Relaxed structures from a DFT study of interstitial Li at the threading mixed (a+c) dislocation in GaN (P63mc)

They can include metastable forms and reference structures, such as a clean host or a free molecule. Learned potentials proposed many of the starting structures, and made any amorphous part.

The defect in the dipole's cell (Ga336LiN336, charge +1), relaxed in r2SCAN:
673
Lattice="19.2073 -19.3712 2.4399 18.9034 19.3712 -3.2153 0 0 10.3674" pbc="T T T"
N 21.717 9.213 -1.766
N 16.979 11.991 -1.83
N 23.35 11.992 -1.78
N 20.188 11.982 -1.732
N 15.555 14.842 -1.677
N 18.773 14.768 -1.599
N 21.951 14.761 -1.608
Ga 28.041 7.448 -1.509
Ga 13.687 10.142 -1.545
Ga 26.454 10.161 -1.369
N 20.656 17.538 -1.393
N 17.484 17.573 -1.374
Ga 16.908 10.112 -1.252
Ga 15.386 12.949 -1.253
Ga 24.915 7.423 -1.2
Ga 23.308 10.156 -1.17
Ga 24.951 12.915 -1.174
Ga 26.619 4.715 -1.13
Ga 18.552 7.347 -1.133
Ga 21.761 7.386 -1.08
Ga 20.127 10.129 -1.131
Ga 18.604 12.897 -1.086
Ga 21.795 12.906 -1.066
Ga 20.335 4.612 -0.913
Ga 23.51 4.647 -0.941
Ga 17.207 15.704 -0.914
Ga 20.401 15.676 -0.896
Ga 28.6 2.084 -0.794
Ga 25.458 1.914 -0.706
Ga 19.114 18.458 -0.666
Ga 35.374 1.005 -0.578
Ga 32.222 1.267 -0.579
Ga 19.137 1.823 -0.629
Ga 22.297 1.867 -0.642
Ga 30.339 -0.52 -0.491
Ga 27.369 -0.813 -0.373
N 32.566 4.781 -0.374
Ga 24.21 -0.884 -0.347
N 7.083 4.637 -0.28
Ga 12.853 0.539 -0.127
Ga 34.174 3.795 -0.1
N 10.357 4.574 -0.114
N 8.856 7.382 -0.076
Ga 9.891 0.842 0.035
Ga 6.746 0.914 0.049
Ga 3.588 0.924 0.072
N 10.508 10.172 0.064
Ga 29.617 -3.612 0.239
N 12.118 7.319 0.214
Ga 16.783 -3.8 0.307
Ga 5.45 3.695 0.27
Ga 8.659 3.662 0.333
N 29.549 4.799 0.264
N 13.719 4.407 0.4
Ga 7.204 6.46 0.447
N 27.978 7.47 0.43
N 13.727 10.159 0.423
N 31.473 -4.386 0.457
Ga 11.93 3.571 0.557
Ga 10.425 6.406 0.634
N 15.332 7.278 0.595
N 26.407 10.184 0.575
N 12.201 -4.775 0.722
Ga 31.186 4.089 0.713
N 24.892 7.417 0.745
N 16.921 10.124 0.714
N 15.385 12.967 0.71
Ga 15.392 -6.589 0.826
Ga 31.306 -6.307 0.793
N 26.593 4.688 0.812
N 18.567 7.332 0.83
N 20.12 10.135 0.826
N 23.282 10.167 0.78
N 24.901 12.948 0.774
N 10.643 -7.44 0.882
N 17.129 4.505 0.927
Ga 29.603 6.607 0.881
N 21.761 7.375 0.873
Ga 12.075 9.191 0.855
N 18.584 12.916 0.872
N 21.76 12.929 0.887
N 20.361 4.582 1.046
N 23.521 4.623 1.009
Ga 13.674 6.282 1.015
N 17.144 15.726 1.041
N 33.515 -1.664 1.106
Ga 28.019 9.274 1.06
Ga 13.718 12.023 1.064
N 20.345 15.708 1.057
N 7.556 -7.39 1.24
Ga 13.842 -4.064 1.179
N 28.652 2.004 1.156
Ga 15.287 9.16 1.197
Ga 12.275 -6.586 1.331
N 9.232 -4.668 1.27
Ga 33.126 -3.556 1.334
N 16.009 1.638 1.348
N 19.164 1.781 1.329
N 22.327 1.835 1.314
N 25.49 1.876 1.251
Ga 26.502 6.533 1.312
Ga 24.883 9.248 1.345
N 19.058 18.495 1.287
N 30.308 -0.548 1.435
N 35.376 1.028 1.378
N 32.25 1.322 1.358
Ga 28.192 3.835 1.402
Ga 16.957 6.395 1.408
Ga 18.519 9.196 1.419
Ga 16.95 11.979 1.39
Ga 10.692 -9.241 1.498
N 6.176 -4.609 1.508
Ga 23.373 6.48 1.519
Ga 21.724 9.223 1.465
Ga 20.174 11.974 1.494
Ga 23.352 11.991 1.454
Ga 15.439 14.812 1.468
N 11.207 -1.986 1.563
N 21.067 -0.963 1.645
N 24.225 -0.922 1.607
N 27.353 -0.85 1.574
Ga 15.606 3.508 1.585
Ga 20.193 6.449 1.552
Ga 18.73 14.745 1.605
Ga 21.926 14.747 1.619
N 8.07 -1.849 1.691
N 14.763 -1.362 1.7
N 17.895 -1.056 1.713
Ga 18.809 3.651 1.741
Ga 25.133 3.736 1.674
Ga 9.169 -6.505 1.782
Ga 10.835 -3.823 1.85
N 4.915 -1.831 1.778
Ga 35.167 -0.853 1.816
N 12.834 0.57 1.802
Ga 21.995 3.699 1.763
N 34.143 3.864 1.832
Ga 17.446 17.542 1.842
Ga 20.624 17.517 1.831
N 23.001 -3.709 1.914
N 26.186 -3.673 1.923
Ga 32.12 -0.59 1.931
N 19.855 -3.749 2.003
N 3.608 0.945 2.026
N 6.768 0.941 2.003
N 9.905 0.884 1.986
Ga 23.959 0.955 2.028
Ga 27.148 1.041 1.964
Ga 30.371 1.488 2.035
N 23.076 -14.724 2.129
N 24.798 -6.464 2.138
Ga 7.78 -3.708 2.142
Ga 17.666 0.83 2.097
Ga 20.798 0.912 2.066
N 19.91 -14.715 2.204
N 24.824 -11.974 2.244
N 23.26 -9.229 2.244
N 21.609 -6.489 2.169
N 16.76 -3.882 2.243
N 29.437 -3.576 2.199
Ga 14.654 0.577 2.247
Ga 33.861 2.012 2.155
N 5.472 3.718 2.227
N 21.629 -11.98 2.268
N 20.086 -9.248 2.35
N 26.474 -9.212 2.295
N 28.033 -6.433 2.261
Ga 4.655 -3.69 2.274
Ga 25.852 -1.786 2.335
Ga 29.013 -1.652 2.291
N 8.69 3.699 2.295
N 16.789 -14.653 2.399
N 18.473 -11.968 2.434
N 18.463 -6.54 2.36
Ga 19.541 -1.884 2.425
Ga 22.694 -1.837 2.358
Ga 12.883 -1.404 2.405
Ga 9.716 -1.002 2.389
N 7.222 6.477 2.407
Ga 16.385 -2.036 2.525
Ga 3.372 -0.92 2.515
Ga 6.538 -0.929 2.464
N 11.967 3.599 2.517
N 31.062 3.75 2.526
Ga 19.636 -18.438 2.56
N 16.93 -9.258 2.614
Ga 24.617 -4.589 2.623
N 10.461 6.427 2.601
Ga 21.485 -15.679 2.739
Ga 21.464 -4.625 2.666
Ga 27.817 -4.533 2.686
Ga 11.569 1.7 2.716
Ga 8.394 1.817 2.731
Ga 5.225 1.851 2.724
N 15.332 -11.938 2.753
Ga 23.217 -7.377 2.82
N 15.333 -6.56 2.764
N 31.32 -6.372 2.76
Ga 18.373 -4.686 2.845
Ga 2.061 1.851 2.756
N 29.543 6.537 2.818
N 12.107 9.192 2.832
Ga 18.349 -15.662 2.859
Ga 20.062 -12.914 2.946
Ga 23.22 -12.909 2.852
Ga 21.687 -10.155 2.929
Ga 24.859 -10.134 2.895
Ga 20.075 -7.412 2.937
Ga 26.411 -7.345 2.861
Ga 7.099 4.607 2.943
Ga 32.67 4.68 2.874
Ga 28.066 -10.136 3.012
N 13.782 -9.241 3.008
N 13.722 -3.774 2.996
N 13.734 6.298 2.994
N 27.969 9.241 3.001
N 13.736 12.038 3.044
Ga 18.545 -10.162 3.115
Ga 29.63 -7.328 3.093
Ga 10.361 4.527 3.1
Ga 8.835 7.356 3.144
Ga 16.938 -12.88 3.184
N 12.2 -11.896 3.199
Ga 16.959 -7.441 3.227
N 15.312 9.166 3.172
N 12.211 -6.527 3.27
Ga 15.309 -4.722 3.321
Ga 31.246 -4.443 3.251
N 33.063 -3.567 3.326
N 28.094 3.741 3.341
N 26.446 6.487 3.255
N 24.854 9.23 3.291
Ga 10.441 10.13 3.295
Ga 15.408 -10.144 3.445
N 10.634 -9.207 3.439
N 16.979 6.38 3.374
Ga 12.076 7.287 3.423
N 18.528 9.197 3.38
N 21.716 9.213 3.418
N 16.96 12.001 3.359
N 23.349 11.992 3.404
N 15.535 3.523 3.522
Ga 29.694 4.746 3.506
N 20.18 6.428 3.509
N 23.337 6.448 3.47
N 20.185 11.981 3.452
N 15.563 14.853 3.46
Ga 13.828 -12.8 3.596
N 25.064 3.685 3.62
Ga 13.751 4.413 3.635
Ga 13.681 10.135 3.627
N 18.797 14.76 3.566
N 21.958 14.759 3.571
Ga 13.835 -7.446 3.666
N 9.106 -6.462 3.725
N 18.764 3.623 3.699
N 21.942 3.658 3.717
Ga 28.041 7.448 3.674
N 10.736 -3.736 3.785
N 35.108 -0.828 3.765
Ga 15.296 7.28 3.804
Ga 26.454 10.161 3.815
N 20.66 17.539 3.788
N 17.489 17.586 3.806
Ga 12.263 -10.107 3.868
N 32.081 -0.589 3.87
N 27.071 0.994 3.924
Ga 16.901 10.115 3.927
Ga 15.359 12.958 3.92
Ga 12.349 -4.728 3.968
N 17.615 0.79 4.047
N 20.742 0.863 4.019
N 23.893 0.903 3.983
N 30.292 1.351 3.971
Ga 18.549 7.349 4.05
Ga 24.914 7.424 3.983
Ga 23.307 10.156 4.013
Ga 24.951 12.915 4.009
Ga 10.709 -7.417 4.127
N 7.709 -3.656 4.087
N 33.846 2.086 4.103
Ga 17.081 4.553 4.139
Ga 26.617 4.718 4.053
Ga 21.76 7.387 4.103
Ga 20.126 10.128 4.052
Ga 18.602 12.894 4.094
Ga 21.795 12.905 4.117
N 4.595 -3.649 4.224
N 28.91 -1.686 4.241
N 14.615 0.551 4.18
Ga 23.506 4.65 4.242
N 22.634 -1.889 4.312
N 25.788 -1.839 4.292
Ga 33.453 -1.762 4.287
N 12.825 -1.324 4.34
N 9.654 -0.947 4.348
Ga 20.332 4.614 4.269
Ga 17.294 15.713 4.26
Ga 20.421 15.677 4.285
N 19.485 -1.939 4.379
N 6.475 -0.88 4.418
Ga 28.59 2.093 4.385
N 19.648 -18.418 4.515
Ga 7.582 -7.387 4.481
Ga 9.261 -4.691 4.514
N 16.38 -2.115 4.475
N 3.313 -0.879 4.468
Ga 22.288 1.87 4.541
Ga 25.441 1.927 4.475
Ga 19.13 18.467 4.518
N 21.398 -4.67 4.617
N 24.551 -4.631 4.58
N 27.703 -4.591 4.636
Ga 35.346 0.977 4.588
Ga 32.212 1.252 4.598
Ga 15.983 1.714 4.571
Ga 19.132 1.825 4.554
N 21.498 -15.66 4.691
Ga 6.167 -4.623 4.743
Ga 30.305 -0.505 4.701
N 11.504 1.79 4.674
N 2.009 1.89 4.709
N 5.179 1.893 4.678
N 8.353 1.87 4.686
N 18.347 -15.64 4.807
N 23.226 -12.895 4.806
N 23.188 -7.398 4.774
N 26.4 -7.363 4.826
N 18.289 -4.746 4.789
Ga 11.153 -2.072 4.798
Ga 24.178 -0.878 4.834
Ga 27.288 -0.763 4.809
N 32.571 4.783 4.809
N 20.051 -12.903 4.895
N 21.669 -10.156 4.88
N 24.861 -10.133 4.852
N 20.025 -7.436 4.884
Ga 8.038 -1.882 4.918
Ga 14.73 -1.283 4.938
Ga 17.869 -0.995 4.936
Ga 21.032 -0.922 4.873
N 7.084 4.643 4.905
N 28.076 -10.147 4.979
Ga 4.885 -1.851 5.006
N 16.906 -12.864 5.125
N 18.508 -10.166 5.059
N 29.607 -7.39 5.057
Ga 22.947 -3.675 5.144
Ga 29.141 -3.44 5.099
Ga 12.851 0.54 5.058
Ga 34.171 3.785 5.082
N 10.357 4.58 5.071
N 8.861 7.4 5.112
N 16.888 -7.475 5.169
N 30.87 -4.565 5.185
Ga 19.829 -3.71 5.237
Ga 26.081 -3.627 5.155
Ga 9.889 0.843 5.219
Ga 6.743 0.914 5.233
Ga 18.112 -17.5 5.276
N 15.189 -4.815 5.257
Ga 3.582 0.923 5.255
N 10.517 10.229 5.267
Ga 19.958 -14.754 5.439
Ga 23.109 -14.753 5.36
N 15.351 -10.165 5.386
Ga 21.598 -6.465 5.401
Ga 24.759 -6.438 5.362
N 29.549 4.804 5.445
N 12.118 7.336 5.397
N 13.758 -12.85 5.535
Ga 21.655 -11.993 5.502
Ga 24.83 -11.985 5.471
Ga 23.258 -9.222 5.475
Ga 26.449 -9.208 5.516
Ga 27.955 -6.387 5.484
Ga 16.776 -3.8 5.492
Ga 5.449 3.697 5.454
Ga 8.658 3.665 5.517
Ga 16.859 -14.706 5.639
Ga 20.108 -9.242 5.588
N 13.759 -7.483 5.606
Ga 18.48 -6.513 5.602
N 13.715 4.415 5.582
Ga 7.207 6.469 5.633
N 27.978 7.471 5.614
N 13.722 10.196 5.605
Ga 18.522 -11.988 5.673
Ga 31.209 -6.518 5.714
Ga 11.929 3.576 5.741
N 12.2 -10.14 5.807
Ga 10.427 6.415 5.818
N 15.329 7.287 5.777
N 26.407 10.183 5.759
Ga 16.976 -9.27 5.856
N 12.199 -4.775 5.906
Ga 31.187 4.099 5.889
N 24.891 7.418 5.929
N 16.923 10.127 5.894
N 15.402 12.998 5.893
Ga 15.396 -11.975 5.995
Ga 15.389 -6.589 6.01
N 26.591 4.692 5.994
N 18.566 7.332 6.013
Ga 12.072 9.21 6.044
N 20.122 10.133 6.009
N 23.283 10.166 5.963
N 24.904 12.947 5.957
N 10.642 -7.44 6.066
N 17.128 4.507 6.11
Ga 29.604 6.61 6.065
N 21.76 7.375 6.057
N 18.597 12.921 6.055
N 21.766 12.929 6.07
N 20.36 4.583 6.229
N 23.518 4.625 6.192
Ga 13.672 6.288 6.201
Ga 28.019 9.275 6.244
N 17.263 15.743 6.215
N 20.384 15.711 6.239
Ga 13.839 -9.272 6.252
N 33.538 -1.587 6.256
N 28.652 2.014 6.336
Ga 13.779 12.017 6.297
Ga 12.27 -11.934 6.442
N 7.556 -7.39 6.423
Ga 13.84 -4.064 6.364
N 25.482 1.886 6.433
Ga 15.293 9.163 6.387
Ga 12.274 -6.586 6.515
N 9.232 -4.667 6.453
N 35.386 1.066 6.547
N 32.256 1.339 6.536
N 16.009 1.638 6.532
N 19.162 1.782 6.513
N 22.323 1.837 6.498
Ga 26.502 6.535 6.496
Ga 24.884 9.248 6.529
N 19.09 18.506 6.47
N 30.311 -0.526 6.618
Ga 28.192 3.843 6.584
Ga 16.957 6.397 6.592
Ga 18.522 9.195 6.603
Ga 21.726 9.222 6.649
Ga 16.972 11.973 6.574
Ga 23.356 11.989 6.638
Ga 10.691 -9.241 6.681
N 6.178 -4.609 6.69
N 11.207 -1.985 6.747
Ga 20.193 6.449 6.736
Ga 23.372 6.481 6.704
Ga 20.183 11.969 6.679
Ga 15.648 14.815 6.75
Ga 33.611 -3.356 6.826
N 21.062 -0.962 6.83
N 24.212 -0.916 6.789
N 27.323 -0.811 6.754
Ga 15.61 3.508 6.772
Ga 18.798 14.742 6.812
Ga 21.95 14.744 6.807
N 8.071 -1.848 6.874
N 14.761 -1.363 6.883
N 17.892 -1.056 6.897
Ga 18.809 3.652 6.926
Ga 21.993 3.7 6.948
Ga 25.13 3.742 6.86
Ga 9.168 -6.505 6.965
Ga 10.835 -3.823 7.033
N 4.916 -1.83 6.961
Ga 35.215 -0.785 7.005
N 12.833 0.571 6.986
N 34.144 3.873 7.015
Ga 20.645 17.52 7.019
Ga 17.49 17.56 7.038
Ga 30.737 -4.399 7.083
N 22.986 -3.707 7.1
N 26.145 -3.656 7.12
N 29.158 -3.429 7.072
Ga 32.119 -0.558 7.127
N 18.057 -17.457 7.227
N 19.849 -3.749 7.187
N 3.61 0.947 7.209
N 6.769 0.943 7.187
N 9.905 0.885 7.17
Ga 23.956 0.96 7.213
Ga 27.14 1.07 7.158
Ga 30.385 1.539 7.227
N 23.075 -14.724 7.314
N 24.79 -6.457 7.321
Ga 7.782 -3.707 7.325
Ga 17.665 0.83 7.282
Ga 20.797 0.913 7.251
Ga 33.865 2.025 7.343
N 19.905 -14.721 7.388
N 24.827 -11.969 7.429
N 23.26 -9.228 7.429
N 21.605 -6.489 7.353
N 16.757 -3.883 7.428
Ga 14.654 0.577 7.43
N 5.476 3.723 7.411
N 21.628 -11.982 7.452
N 20.085 -9.25 7.534
N 26.479 -9.196 7.478
N 18.462 -6.54 7.544
N 28.022 -6.366 7.453
Ga 4.661 -3.689 7.456
Ga 22.689 -1.834 7.545
Ga 25.84 -1.768 7.526
Ga 28.985 -1.556 7.495
N 8.692 3.702 7.479
N 16.785 -14.659 7.582
N 18.472 -11.97 7.618
Ga 19.539 -1.883 7.61
Ga 12.882 -1.403 7.589
Ga 9.716 -1.001 7.573
Ga 6.539 -0.927 7.647
N 7.233 6.49 7.592
Ga 19.623 -18.445 7.741
N 31.257 -6.167 7.739
Ga 16.384 -2.036 7.71
Ga 3.377 -0.917 7.698
N 11.967 3.601 7.701
N 31.058 3.746 7.701
N 16.931 -9.259 7.798
Ga 24.6 -4.584 7.818
N 10.466 6.433 7.784
Ga 21.482 -15.681 7.922
N 15.333 -11.938 7.936
N 15.332 -6.561 7.948
Ga 21.457 -4.625 7.853
Ga 27.773 -4.477 7.933
Ga 11.569 1.701 7.899
Ga 8.395 1.82 7.914
Ga 2.066 1.855 7.94
Ga 5.227 1.854 7.907
Ga 18.342 -15.672 8.039
Ga 23.221 -12.908 8.036
Ga 23.216 -7.376 8.005
Ga 26.412 -7.328 8.044
Ga 18.37 -4.687 8.03
N 29.543 6.535 8.003
N 12.125 9.199 8.012
Ga 20.061 -12.918 8.13
Ga 21.688 -10.156 8.113
Ga 24.864 -10.127 8.079
Ga 20.074 -7.414 8.121
Ga 7.104 4.614 8.126
Ga 32.667 4.679 8.059
Ga 28.072 -10.11 8.205
N 13.783 -9.242 8.192
N 13.722 -3.775 8.181
N 13.736 6.299 8.178
N 27.97 9.24 8.184
Ga 18.545 -10.164 8.298
Ga 29.652 -7.239 8.287
Ga 10.362 4.531 8.283
Ga 8.848 7.377 8.326
N 13.746 12.061 8.252
Ga 16.937 -12.885 8.367
N 12.202 -11.896 8.383
Ga 16.959 -7.443 8.411
N 26.447 6.485 8.44
N 15.319 9.168 8.354
N 12.212 -6.527 8.454
Ga 15.309 -4.723 8.505
N 28.096 3.737 8.525
N 24.855 9.23 8.475
Ga 10.491 10.19 8.464
Ga 15.409 -10.144 8.629
N 10.635 -9.208 8.622
N 33.405 -3.424 8.647
N 16.982 6.379 8.557
Ga 12.08 7.293 8.607
N 18.533 9.194 8.564
N 15.539 3.522 8.707
Ga 29.693 4.744 8.693
N 20.182 6.426 8.693
N 23.339 6.446 8.654
Ga 13.831 -12.799 8.78
Ga 13.835 -7.447 8.85
N 25.069 3.68 8.806
Ga 13.753 4.413 8.819
N 9.108 -6.463 8.908
N 18.767 3.622 8.883
N 21.946 3.655 8.901
N 10.738 -3.737 8.968
N 35.179 -0.769 8.951
Ga 15.299 7.281 8.99
Ga 12.264 -10.107 9.051
Li 32.156 -4.75 9.127
N 32.128 -0.566 9.052
N 27.093 0.978 9.117
Ga 12.35 -4.729 9.152
N 17.619 0.789 9.231
N 20.749 0.862 9.204
N 23.905 0.899 9.169
N 30.31 1.358 9.16
Ga 10.71 -7.418 9.311
N 7.714 -3.656 9.271
N 33.86 2.097 9.292
Ga 17.084 4.553 9.325
N 4.609 -3.648 9.407
N 29.002 -1.754 9.438
N 14.617 0.55 9.363
N 22.657 -1.888 9.499
N 25.832 -1.84 9.48
Ga 33.546 -1.668 9.53
N 12.827 -1.325 9.524
N 9.657 -0.948 9.532
N 19.496 -1.938 9.564
N 6.481 -0.88 9.602
N 19.651 -18.411 9.697
Ga 7.584 -7.388 9.665
Ga 9.264 -4.692 9.698
N 16.385 -2.115 9.66
N 3.327 -0.876 9.651
N 21.428 -4.664 9.804
N 24.632 -4.617 9.775
Ga 15.986 1.712 9.756
N 21.501 -15.655 9.875
Ga 6.176 -4.624 9.928
N 27.964 -4.531 9.901
N 11.506 1.788 9.857
N 2.019 1.894 9.892
N 5.183 1.893 9.861
N 8.355 1.868 9.87
N 18.351 -15.629 9.988
N 23.232 -12.889 9.989
N 24.876 -10.121 10.036
N 23.209 -7.387 9.959
N 26.443 -7.339 10.006
N 18.301 -4.743 9.973
Ga 11.155 -2.073 9.981
N 20.055 -12.897 10.078
N 21.677 -10.15 10.063
N 20.035 -7.431 10.068
Ga 8.042 -1.882 10.101
Ga 14.734 -1.283 10.122
Ga 17.876 -0.996 10.12
Ga 21.047 -0.925 10.057
N 18.511 -10.162 10.242
N 28.108 -10.109 10.167
Ga 4.894 -1.852 10.191
N 16.907 -12.859 10.308
N 29.749 -7.271 10.261
Ga 22.991 -3.674 10.328
Ga 26.204 -3.619 10.342
N 16.892 -7.474 10.353
N 15.194 -4.814 10.441
Ga 19.846 -3.71 10.42
Ga 18.124 -17.483 10.461
Ga 23.112 -14.748 10.543
Ga 24.789 -6.431 10.548
Ga 19.962 -14.747 10.623
N 15.352 -10.164 10.57
Ga 21.611 -6.462 10.585
N 13.757 -12.851 10.72
Ga 21.66 -11.988 10.685
Ga 24.836 -11.978 10.654
Ga 23.267 -9.215 10.658
Ga 26.466 -9.193 10.702
Ga 28.026 -6.385 10.668
Ga 16.861 -14.701 10.824
Ga 20.112 -9.239 10.771
N 13.761 -7.482 10.789
Ga 18.486 -6.512 10.785
Ga 18.524 -11.984 10.857
N 12.2 -10.14 10.99
Ga 16.978 -9.269 11.039
Ga 15.396 -11.975 11.179
Ga 13.84 -9.271 11.436
Ga 12.269 -11.934 11.626
N 18.076 -17.44 12.413
